Relaxed structures from a DFT study of these cases:
- an O vacancy near the interface of amorphous HfO2 on amorphous InGa3Zn2O8
- an O vacancy with added 2 H near the interface of amorphous HfO2 on amorphous InGa3Zn2O8

They can include metastable forms and reference structures, such as a clean host or a free molecule. Learned potentials proposed many of the starting structures, and made any amorphous part.

A periodic cell (Ga30H2Hf40In10O159Zn20), relaxed in r2SCAN:
261
Lattice="11 0 0 0 11 0 0 0 25.96" pbc="T T T"
O 6.152 8.405 0.04
Ga 0.888 4.85 0.154
O 0.645 1.327 0.385
Ga 1.774 9.406 0.542
O 4.384 0.027 0.662
O 4.431 5.774 0.744
H 7.099 1.847 0.758
O 0.422 8.148 0.833
O 10.236 5.854 0.879
O 3.384 8.495 0.921
Zn 4.899 1.926 1.001
In 9.729 2.443 1.061
O 7.801 9.854 1.2
Zn 7.326 0.627 1.725
O 1.776 5.543 1.658
O 7.137 5.902 1.669
Zn 7.057 7.96 1.778
In 9.853 9.747 1.816
O 1.05 10.391 1.956
Ga 1.385 1.323 2.14
O 3.095 2.068 2.117
Zn 5.577 4.736 2.081
Ga 4.499 9.816 2.109
Ga 0.421 6.789 2.245
O 9.324 0.811 2.388
O 0.504 3.033 2.378
O 8.735 3.708 2.442
O 9.027 7.74 2.372
O 5.658 2.851 2.527
Ga 8.835 5.597 2.53
In 3.369 6.848 2.489
Zn 2.663 3.87 2.703
O 5.187 8.105 2.868
O 5.858 0.041 2.979
O 1.616 7.886 3.161
O 4.139 5.062 3.417
Zn 7.325 2.959 3.495
O 10.537 5.756 3.517
O 3.364 10.274 3.477
Zn 4.178 1.229 3.602
Ga 1.54 9.716 3.739
Ga 0.169 4.067 3.892
O 10.26 9.654 3.994
O 1.135 0.778 4.064
O 8.127 6.04 4.288
In 10.049 0.815 4.469
In 9.021 7.951 4.503
Ga 6.738 10.627 4.528
O 1.883 4.281 4.566
Ga 5.389 7.868 4.728
O 7.055 8.853 4.724
O 3.413 6.982 4.923
O 8.024 0.924 4.957
O 10.212 2.979 5.02
O 6.667 3.512 5.19
Ga 3.414 5.124 5.199
O 3.687 1.988 5.257
Ga 7.196 5.185 5.575
O 1.617 9.389 5.604
O 5.838 6.407 5.725
O 5.855 0.27 5.999
In 1.911 1.246 5.995
Zn 5.043 2.929 6.179
Ga 2.74 8.101 6.188
O 4.571 8.716 6.382
O 9.733 7.905 6.453
O 10.789 0.352 6.552
Zn 10.972 9.362 6.649
Ga 7.453 1.162 6.759
Ga 10.433 3.404 6.789
O 4.026 4.547 6.855
Ga 4.736 10.412 7.137
O 1.05 2.661 7.295
O 7.92 5.22 7.298
O 10.527 5.154 7.288
O 3.023 0.04 7.407
Zn 5.654 7.245 7.419
O 6.285 2.339 7.598
O 9.07 2.335 7.569
Ga 9.114 6.63 7.628
O 2.009 7.46 7.739
O 8.286 10.786 7.799
Ga 9.912 0.643 8.206
O 7.397 7.67 8.228
Zn 0.92 5.886 8.277
In 7.674 3.619 8.68
O 0.374 9.831 8.655
O 5.756 10.412 8.651
Ga 4.185 4.678 8.786
O 4.535 6.671 8.891
Ga 7.436 9.44 8.86
Ga 2.175 10.349 8.897
Zn 1.752 2.664 9.007
Zn 5.454 1.55 9.194
O 3.75 2.878 9.152
O 10.195 6.907 9.215
Ga 2.842 7.404 9.464
O 5.993 4.632 9.597
O 2.36 5.476 9.601
O 3.441 9.194 9.582
O 1.93 0.786 9.971
O 9.906 1.021 10.042
Ga 10.711 8.697 10.008
O 7.173 2.057 10.094
O 8.94 9.34 10.132
In 6.317 6.652 10.188
O 8.86 4.165 10.447
O 6.42 8.835 10.492
O 1.325 7.84 10.609
Ga 9.551 5.875 10.682
Ga 4.862 9.907 10.661
O 4.834 0.73 10.803
O 1.128 3.155 10.757
Ga 8.302 0.931 11.01
Zn 0.479 0.446 11.147
In 3.292 2.01 11.202
O 8.144 6.863 11.19
Ga 1.841 4.818 11.41
Zn 7.218 3.472 11.55
O 3.537 4.035 11.692
O 10.968 5.327 11.697
Ga 7.949 8.807 11.688
O 5.069 6.689 11.868
O 0.076 9.606 11.861
In 10.265 3.144 12.013
O 7.688 10.682 12.21
O 4.505 9.379 12.376
O 8.345 2.101 12.505
Ga 4.739 5.064 12.526
Ga 1.127 8.044 12.498
O 10.97 1.293 12.826
O 2.103 6.326 12.82
O 2.796 0.939 12.919
O 6.247 4.135 12.981
Zn 5.68 8.072 13.175
O 1.285 3.722 13.334
O 10.583 7.405 13.418
O 7.584 8.252 13.385
Zn 10.362 10.407 13.464
Zn 3.447 10.226 13.623
O 9.708 4.183 13.823
Hf 0.244 5.513 13.876
Hf 7.413 0.804 14.077
Hf 1.557 1.941 14.098
O 2.103 8.615 14.062
O 4.299 5.232 14.375
Zn 8.92 7.454 14.521
O 5.724 2.018 14.702
Hf 3.179 6.915 14.701
O 8.915 10.663 14.73
Hf 5.743 4.008 15.043
O 4.921 7.932 14.959
O 0.53 10.781 15.048
O 8.467 2.122 15.339
O 6.121 10.606 15.251
O 1.665 5.659 15.361
O 3.032 2.423 15.5
O 3.294 10.569 15.523
O 7.341 5.042 15.607
O 10.082 5.928 15.631
O 0.396 2.183 15.759
Hf 9.145 4.064 15.824
Hf 9.943 0.831 16.096
Hf 4.611 0.963 16.109
Hf 1.569 9.446 16.144
O 7.955 7.838 16.153
Hf 6.176 8.847 16.394
O 2.71 7.659 16.594
O 0.002 8.089 16.695
O 5.407 3.951 17.029
O 10.967 4.094 17.075
Hf 0.694 6.186 17.074
Hf 1.837 2.961 17.153
O 10.143 10.361 17.485
O 5.989 1.223 17.589
O 5.492 7.195 17.555
Hf 9.148 8.47 17.723
O 8.447 4.257 17.75
Hf 6.858 5.625 17.789
O 3.521 1.848 17.886
O 9.535 1.818 17.878
O 4.947 9.738 17.867
O 7.511 9.686 17.854
O 2.174 10.043 17.901
O 2.197 4.802 17.999
Hf 3.694 8.084 18.424
O 1.07 1.73 18.557
O 8.255 6.829 18.686
Hf 5.302 2.832 18.789
Hf 10.062 3.628 18.914
O 10.761 5.743 18.912
O 1.663 7.498 18.98
Hf 10.11 0.401 19.233
Hf 6.426 10.924 19.163
Hf 2.723 0.457 19.308
O 6.093 4.761 19.413
O 10.141 8.41 19.526
O 3.839 6.425 19.634
O 6.931 2.096 19.824
Hf 1.794 5.601 19.899
O 4.671 0.905 19.976
O 3.311 9.411 20.09
O 8.378 10.789 20.072
O 0.807 10.772 20.183
O 0.77 3.859 20.301
O 8.909 4.513 20.347
O 9.899 2.05 20.448
O 4.208 3.403 20.421
Hf 9.478 6.49 20.449
Hf 0.978 8.755 20.501
O 6.145 9.688 20.817
O 2.425 1.535 21.139
Hf 4.74 5.299 21.139
Hf 7.61 3.249 21.308
O 0.406 6.761 21.271
O 8.057 7.632 21.319
Hf 0.618 2.232 21.493
O 2.669 5.566 21.718
Hf 8.082 9.586 21.712
Hf 4.424 9.032 21.88
O 10.293 9.408 21.872
Hf 4.251 1.982 22.004
O 6.634 4.895 21.977
O 5.26 7.136 21.988
O 2.313 8.418 22.111
O 6.264 2.162 22.602
O 9.105 5.739 22.648
O 4.393 10.954 22.564
O 8.741 2.731 22.911
O 4.241 3.946 22.874
Hf 7.177 6.671 22.958
Hf 1.648 6.75 23.045
O 0.56 3.419 23.089
O 0.446 0.906 23.212
O 6.925 8.738 23.296
O 8.659 10.621 23.405
Hf 10.662 10.124 23.668
Hf 9.753 4.244 23.8
O 3.229 1.685 24.005
O 0.411 8.219 23.967
O 4.208 8.907 24.031
O 3.091 6.317 24.378
Hf 7.156 2.168 24.453
O 0.302 5.781 24.465
O 5.781 5.963 24.485
Hf 3.989 10.846 24.595
Hf 1.323 2.114 24.675
O 6.329 0.267 24.773
Hf 4.153 4.453 24.753
O 8.29 7.056 24.822
O 8.087 3.99 25.01
Hf 7.527 9.666 25.029
O 1.992 10.377 24.975
Hf 10.196 7.35 25.336
H 8.885 1.519 25.432
O 5.456 3.018 25.366
Hf 4.545 7.429 25.389
O 9.646 9.448 25.421
O 10.735 3.492 25.503
O 2.35 3.802 25.451
Zn 7.281 5.55 25.766

A periodic cell (Ga30H2Hf40In10O159Zn20), relaxed in r2SCAN:
261
Lattice="11 0 0 0 11 0 0 0 25.96" pbc="T T T"
O 5.188 3.42 0.024
H 10.377 10.654 0.061
H 8.379 1.731 0.24
Ga 0.781 4.869 0.174
O 6.196 8.379 0.15
O 0.829 1.525 0.493
Ga 1.718 9.396 0.568
O 4.285 0.003 0.681
O 4.396 5.917 0.767
O 0.262 8.22 0.86
O 3.363 8.523 0.909
O 10.202 5.858 0.968
O 7.824 10.272 1.021
Zn 4.78 1.861 1.087
In 9.861 2.471 1.224
O 1.733 5.556 1.649
O 7.136 5.637 1.574
Zn 7.349 0.968 1.714
In 9.81 9.894 1.728
Zn 6.916 7.647 1.807
Zn 5.574 4.415 1.947
O 1.201 10.439 2.006
Ga 4.471 9.757 2.118
Ga 1.504 1.316 2.239
O 3.225 2.039 2.331
O 6.313 2.507 2.287
Ga 0.449 6.832 2.25
O 8.801 7.837 2.265
O 0.631 3.077 2.485
Ga 8.822 5.619 2.495
In 3.413 6.762 2.486
O 9.369 0.902 2.567
O 9.02 3.767 2.696
Zn 2.565 3.858 2.761
O 5.203 8.028 2.872
O 5.811 10.956 2.966
O 1.694 7.882 3.103
O 4.2 4.871 3.362
O 10.511 5.929 3.584
O 3.408 10.122 3.595
Zn 7.643 2.854 3.71
Zn 4.143 0.971 3.795
Ga 1.535 9.666 3.753
Ga 0.057 4.153 3.917
O 10.305 9.609 3.895
O 1.189 0.752 4.14
O 8.04 6.087 4.209
In 9.044 7.944 4.426
In 10.1 0.76 4.548
Ga 6.755 10.609 4.477
O 1.814 4.365 4.61
Ga 5.428 7.857 4.73
O 7.079 8.851 4.763
O 3.449 6.896 4.867
O 8.029 0.927 4.975
O 10.219 2.975 5.068
O 6.643 3.535 5.159
Ga 3.438 5.044 5.174
O 3.689 2.01 5.296
Ga 7.194 5.2 5.541
O 1.583 9.273 5.603
O 5.84 6.4 5.745
O 5.84 0.235 5.961
In 1.921 1.271 6.049
Ga 2.745 8.007 6.137
Zn 5.074 2.925 6.193
O 9.707 7.89 6.418
O 4.556 8.667 6.368
O 10.807 0.306 6.582
Zn 10.989 9.293 6.7
Ga 7.427 1.086 6.772
Ga 10.437 3.4 6.826
O 4.045 4.526 6.86
Ga 4.734 10.362 7.11
O 1.044 2.648 7.344
O 10.535 5.149 7.306
O 7.944 5.193 7.258
O 3.026 -0.001 7.394
Zn 5.653 7.229 7.43
O 6.304 2.304 7.592
O 9.087 2.313 7.592
Ga 9.122 6.617 7.609
O 2.043 7.409 7.726
O 8.3 10.753 7.803
Ga 9.913 0.636 8.215
O 7.403 7.635 8.244
Zn 0.942 5.863 8.28
O 5.771 10.387 8.614
In 7.688 3.602 8.664
O 0.4 9.795 8.667
Ga 4.203 4.654 8.788
O 4.553 6.643 8.908
Ga 7.444 9.409 8.861
Ga 2.196 10.318 8.897
Zn 1.781 2.646 9.035
Zn 5.473 1.508 9.188
O 3.779 2.849 9.159
O 10.206 6.904 9.206
Ga 2.86 7.375 9.459
O 6.017 4.608 9.594
O 2.38 5.441 9.606
O 3.463 9.165 9.581
O 1.963 0.759 9.973
O 9.92 1 10.049
Ga 10.726 8.675 10.018
O 7.186 2.038 10.086
O 8.953 9.325 10.135
In 6.341 6.629 10.191
O 8.875 4.154 10.435
O 6.432 8.822 10.492
O 1.348 7.817 10.605
Ga 9.571 5.864 10.669
Ga 4.868 9.87 10.678
O 4.864 0.691 10.803
O 1.145 3.126 10.773
Ga 8.311 0.915 11.011
Zn 0.501 0.435 11.14
In 3.331 1.98 11.207
O 8.164 6.847 11.192
Ga 1.862 4.79 11.418
Zn 7.223 3.46 11.537
O 3.562 4.009 11.697
O 10.993 5.319 11.681
Ga 7.965 8.792 11.688
O 5.096 6.676 11.873
O 0.108 9.596 11.855
In 10.27 3.135 11.996
O 7.698 10.667 12.212
O 4.514 9.347 12.391
O 8.352 2.092 12.498
Ga 4.751 5.055 12.528
Ga 1.161 8.033 12.491
O 10.98 1.284 12.814
O 2.133 6.315 12.821
O 2.817 0.914 12.92
O 6.268 4.133 12.979
Zn 5.706 8.052 13.191
O 1.304 3.723 13.324
O 10.61 7.404 13.4
O 7.608 8.236 13.383
Zn 10.394 10.389 13.463
Zn 3.453 10.199 13.633
O 9.724 4.191 13.793
Hf 0.269 5.514 13.861
Hf 7.433 0.786 14.074
Hf 1.562 1.932 14.071
O 2.122 8.604 14.067
O 4.321 5.23 14.38
Zn 8.948 7.448 14.517
O 5.749 2.017 14.685
Hf 3.201 6.916 14.71
O 8.943 10.656 14.721
Hf 5.768 4.007 15.035
O 4.947 7.924 14.978
O 0.569 10.784 15.039
O 8.485 2.121 15.32
O 6.139 10.593 15.26
O 1.69 5.654 15.36
O 3.052 2.426 15.456
O 3.324 10.54 15.537
O 7.356 5.046 15.606
O 10.097 5.94 15.605
O 0.406 2.195 15.729
Hf 9.167 4.063 15.79
Hf 9.965 0.832 16.088
Hf 4.606 0.975 16.068
O 7.989 7.89 16.139
Hf 1.581 9.457 16.17
Hf 6.195 8.837 16.417
O 2.737 7.664 16.612
O 0.026 8.086 16.707
O 5.426 3.941 17.037
O 10.989 4.112 17.032
Hf 1.857 2.995 17.102
Hf 0.713 6.189 17.07
O 10.168 10.35 17.461
O 5.912 1.158 17.585
O 5.53 7.125 17.552
O 8.489 4.23 17.707
Hf 9.165 8.479 17.722
Hf 6.894 5.557 17.805
O 9.534 1.781 17.857
O 3.494 1.869 17.853
O 4.98 9.634 17.949
O 7.53 9.698 17.892
O 2.143 10.124 17.907
O 2.206 4.808 18.009
Hf 3.743 8.009 18.441
O 1.069 1.819 18.525
O 8.279 6.828 18.658
Hf 5.25 2.796 18.774
Hf 10.132 3.596 18.873
O 10.804 5.76 18.904
O 1.707 7.49 18.985
Hf 10.04 0.339 19.244
Hf 6.388 10.899 19.198
Hf 2.63 0.538 19.307
O 6.216 4.634 19.464
O 10.162 8.49 19.558
O 6.908 2.038 19.713
O 3.865 6.357 19.651
Hf 1.784 5.574 19.923
O 4.58 0.929 19.975
O 3.254 9.375 20.098
O 8.329 10.775 20.138
O 8.93 4.532 20.213
O 0.757 10.77 20.192
O 9.903 2.032 20.349
O 0.731 3.875 20.35
O 4.179 3.445 20.421
Hf 9.484 6.532 20.424
Hf 1.061 8.757 20.473
O 6.09 9.754 20.913
Hf 7.539 3.379 21.061
O 2.305 1.614 21.175
Hf 4.686 5.317 21.237
O 0.426 6.834 21.256
O 8.031 7.706 21.288
Hf 0.465 2.26 21.587
O 2.645 5.589 21.771
Hf 8.067 9.625 21.827
Hf 4.368 9.074 21.9
Hf 4.15 2.018 21.994
O 6.607 4.93 21.985
O 5.226 7.181 22.007
O 10.116 9.541 22.111
O 2.275 8.467 22.176
O 6.257 2.127 22.364
O 9.146 5.764 22.39
O 4.231 0.01 22.565
O 8.829 2.822 22.588
O 4.266 3.925 22.935
Hf 7.207 6.653 22.931
O 0.456 3.51 23.124
Hf 1.585 6.792 23.087
O 0.31 0.956 23.316
O 7.019 8.689 23.393
O 8.434 0.046 23.589
Hf 9.594 4.366 23.779
Hf 7.426 1.833 23.913
Hf 10.644 10.115 23.937
O 3.153 1.775 24.053
O 0.422 8.233 24.109
O 4.289 9.005 24.065
O 3.043 6.411 24.409
O 0.234 5.782 24.456
O 5.732 5.99 24.473
Hf 3.854 10.916 24.611
O 6.078 0.482 24.746
Hf 1.246 2.219 24.684
O 7.892 3.625 24.735
O 8.437 6.228 24.684
Hf 4.053 4.527 24.812
O 9.14 8.983 24.966
O 1.871 10.355 24.959
Hf 7.257 9.814 25.122
Hf 10.072 7.267 25.349
O 2.229 3.913 25.419
Hf 4.55 7.463 25.386
O 10.563 3.528 25.513
Zn 7.072 5.079 25.693

A periodic cell (Ga30H2Hf40In10O159Zn20, charge +4), relaxed in r2SCAN:
261
Lattice="11 0 0 0 11 0 0 0 25.96" pbc="T T T"
O 8.024 7.943 0.01
H 7.796 3.348 0.192
O 5.677 8.827 0.349
Ga 1.481 9.339 0.418
O 0.647 1.427 0.542
O 8.321 10.913 0.489
O 4.015 0.038 0.582
O 4.421 5.734 0.725
Zn 4.676 1.846 0.846
O 3.081 8.432 0.811
O 9.781 6.154 1.025
O 10.788 8.477 0.977
O 1.609 5.856 1.289
In 10.139 2.67 1.392
O 7.115 5.865 1.686
Zn 7.371 0.958 1.796
Zn 6.875 7.93 1.823
Ga 4.465 9.674 1.827
In 9.741 10.072 1.945
O 6.149 2.681 1.981
O 1.091 10.399 1.96
Zn 5.596 4.753 2.085
Ga 0.275 6.831 2.119
Ga 1.583 1.232 2.236
O 3.325 1.882 2.296
O 8.741 3.671 2.517
In 3.237 6.667 2.5
Ga 8.796 5.49 2.563
O 9.315 1.075 2.67
O 0.813 3.019 2.66
O 5.906 10.97 2.736
O 5.081 7.919 2.845
H 6.009 2.612 2.943
O 8.027 9.132 2.864
O 1.523 7.808 3.059
O 4.205 4.883 3.434
O 3.429 9.984 3.392
Zn 2.982 3.308 3.508
O 10.541 5.743 3.466
Ga 1.537 9.584 3.714
Zn 4.243 0.668 3.865
Ga 0.349 4.193 4.026
O 10.389 9.594 4.01
O 1.26 0.701 4.142
Zn 8.311 2.737 4.192
O 8.098 6.223 4.177
Ga 6.884 10.345 4.189
In 8.873 8.132 4.62
In 10.194 0.646 4.685
Ga 5.244 7.818 4.705
O 6.691 3.546 4.816
O 1.975 4.396 4.832
O 3.335 6.942 4.826
O 8.065 0.671 5.031
O 10.183 3.047 5.029
O 3.704 2.091 5.064
O 6.846 8.765 5.148
Ga 3.655 5.185 5.317
Ga 7.179 5.205 5.42
O 5.618 0.155 5.526
O 5.676 6.243 5.622
O 1.626 9.311 5.594
Zn 5.207 2.85 6.039
In 2.006 1.28 6.058
Ga 2.654 7.971 6.187
O 4.466 8.536 6.416
O 9.735 7.939 6.476
O 10.963 0.378 6.654
Ga 7.174 0.578 6.769
Ga 10.553 3.453 6.835
Zn 0.056 9.316 6.771
O 4.207 4.394 6.877
Ga 4.707 10.28 6.888
O 7.971 5.146 7.103
O 10.605 5.221 7.215
O 1.219 2.779 7.256
Zn 5.719 7.167 7.345
O 3.112 0.046 7.38
O 6.424 2.171 7.39
Ga 9.179 6.559 7.575
O 9.311 2.424 7.701
O 8.521 10.634 7.723
O 2.022 7.359 7.762
O 6.082 10.48 8.086
Ga 9.944 0.725 8.229
O 7.445 7.545 8.198
Zn 0.938 5.826 8.38
In 7.739 3.539 8.562
O 0.512 9.764 8.678
Ga 4.276 4.61 8.791
O 4.596 6.582 8.843
Ga 7.584 9.336 8.778
Ga 2.291 10.323 8.9
Zn 5.482 1.523 9.045
Zn 1.802 2.646 9.021
O 3.834 2.815 9.153
O 10.241 6.865 9.208
Ga 2.916 7.341 9.454
O 3.584 9.136 9.489
O 6.102 4.563 9.553
O 2.419 5.417 9.633
O 1.999 0.764 9.96
O 7.173 2.018 10.002
Ga 10.801 8.66 10.014
O 9.917 0.972 10.076
In 6.374 6.617 10.127
O 9.016 9.271 10.114
O 6.454 8.891 10.344
O 8.88 4.154 10.406
O 4.872 0.588 10.59
O 1.429 7.832 10.615
O 1.117 3.116 10.734
Ga 9.566 5.863 10.673
Ga 4.86 9.793 10.741
Ga 8.285 0.933 10.988
Zn 0.521 0.454 11.124
In 3.425 1.933 11.168
O 8.151 6.854 11.172
Zn 7.203 3.505 11.435
Ga 1.866 4.732 11.425
Ga 7.969 8.81 11.636
O 3.592 3.973 11.685
O 10.996 5.324 11.691
O 5.098 6.695 11.793
O 0.167 9.614 11.867
In 10.246 3.146 11.975
O 7.699 10.677 12.192
O 4.518 9.32 12.434
O 8.322 2.124 12.466
Ga 4.754 5.079 12.48
Ga 1.197 8.056 12.501
O 0.011 1.314 12.814
O 2.9 0.94 12.923
O 6.308 4.197 12.935
O 2.158 6.349 12.858
Zn 5.725 7.998 13.183
O 1.348 3.769 13.272
O 7.605 8.259 13.332
O 10.631 7.418 13.393
Zn 10.454 10.417 13.468
Zn 3.464 10.209 13.665
O 9.761 4.187 13.839
Hf 0.281 5.533 13.854
Hf 1.6 1.982 14.022
Hf 7.473 0.816 14.05
O 2.129 8.641 14.116
O 4.363 5.265 14.349
Zn 8.956 7.484 14.448
O 5.798 2.067 14.636
Hf 3.2 6.912 14.707
O 8.997 10.71 14.722
Hf 5.83 4.052 14.962
O 4.937 7.954 14.965
O 0.613 10.841 15.077
O 6.14 10.639 15.235
O 8.507 2.17 15.337
O 3.089 2.495 15.412
O 1.709 5.617 15.38
O 7.391 5.085 15.649
O 10.116 5.993 15.619
O 3.367 10.584 15.584
O 0.442 2.279 15.692
Hf 9.207 4.11 15.823
Hf 4.631 1.06 16.009
Hf 10.005 0.912 16.072
O 7.961 7.963 16.055
Hf 1.636 9.506 16.175
Hf 6.162 8.882 16.375
O 2.716 7.661 16.62
O 0.046 8.174 16.655
Hf 1.88 3.118 17.034
O 5.479 3.966 17.018
Hf 0.745 6.269 17.046
O 10.986 4.158 17.06
O 5.522 7.125 17.52
O 10.178 10.45 17.482
O 5.907 1.179 17.57
Hf 9.161 8.598 17.56
O 3.502 1.947 17.803
O 8.521 4.323 17.819
Hf 6.845 5.565 17.756
O 7.547 9.812 17.798
O 9.562 1.879 17.886
O 2.198 4.872 18.015
O 5.01 9.597 18.019
O 2.214 10.076 18.011
Hf 3.746 7.98 18.444
O 1.088 1.994 18.536
O 8.234 6.954 18.586
Hf 5.284 2.816 18.742
Hf 10.154 3.684 18.911
O 10.822 5.772 18.887
O 1.671 7.484 18.966
Hf 6.391 10.894 19.139
Hf 2.581 0.688 19.205
Hf 9.968 0.438 19.252
O 10.147 8.521 19.413
O 6.208 4.656 19.483
O 3.866 6.272 19.572
O 6.916 2.061 19.738
Hf 1.792 5.633 19.925
O 4.554 0.884 19.95
O 8.313 10.788 20.143
O 0.744 10.878 20.079
Hf 9.47 6.674 20.168
O 3.279 9.067 20.286
O 4.116 3.409 20.35
O 0.758 3.934 20.443
Hf 0.96 8.855 20.379
O 9.803 2.138 20.474
O 9.014 4.686 20.472
O 6.24 9.616 20.83
Hf 7.628 3.341 21.124
Hf 4.725 5.23 21.108
O 2.297 1.578 21.157
O 0.349 6.866 21.281
Hf 0.5 2.289 21.58
O 8.347 7.551 21.63
O 2.705 5.852 21.773
Hf 4.586 9.08 21.808
O 10.213 9.629 21.786
Hf 4.149 1.953 21.924
O 5.242 7.11 21.896
Hf 8.156 9.686 21.879
O 6.658 4.933 21.986
O 6.201 2.189 22.348
O 1.653 8.853 22.357
O 4.414 10.949 22.509
O 4.23 3.965 22.831
O 8.608 3.022 22.938
Hf 6.976 6.716 22.871
Hf 1.564 6.903 23.061
O 0.327 0.907 23.247
O 0.471 3.386 23.258
O 6.816 8.733 23.344
O 8.039 0.114 23.356
Hf 0.225 9.896 23.492
O 3.192 1.611 23.908
O 3.997 8.78 23.914
Hf 7.099 1.797 24.037
Hf 9.755 4.182 24.141
O 8.549 5.894 24.232
O 0.14 5.86 24.266
O 9.472 9.193 24.346
O 5.738 6.13 24.527
O 2.863 6.17 24.547
Hf 3.913 10.784 24.525
Hf 1.348 1.98 24.722
Hf 4.327 4.39 24.736
O 0.82 8.207 24.676
O 5.972 0.26 24.82
O 1.8 10.579 24.945
Hf 7.431 9.729 25.06
O 5.573 2.928 25.274
Hf 9.936 7.415 25.326
O 2.562 3.625 25.389
Hf 4.323 7.465 25.447
O 8.392 2.953 25.496
O 10.932 3.739 25.703
Ga 1.409 5.056 25.653
Zn 7.273 6.075 25.783
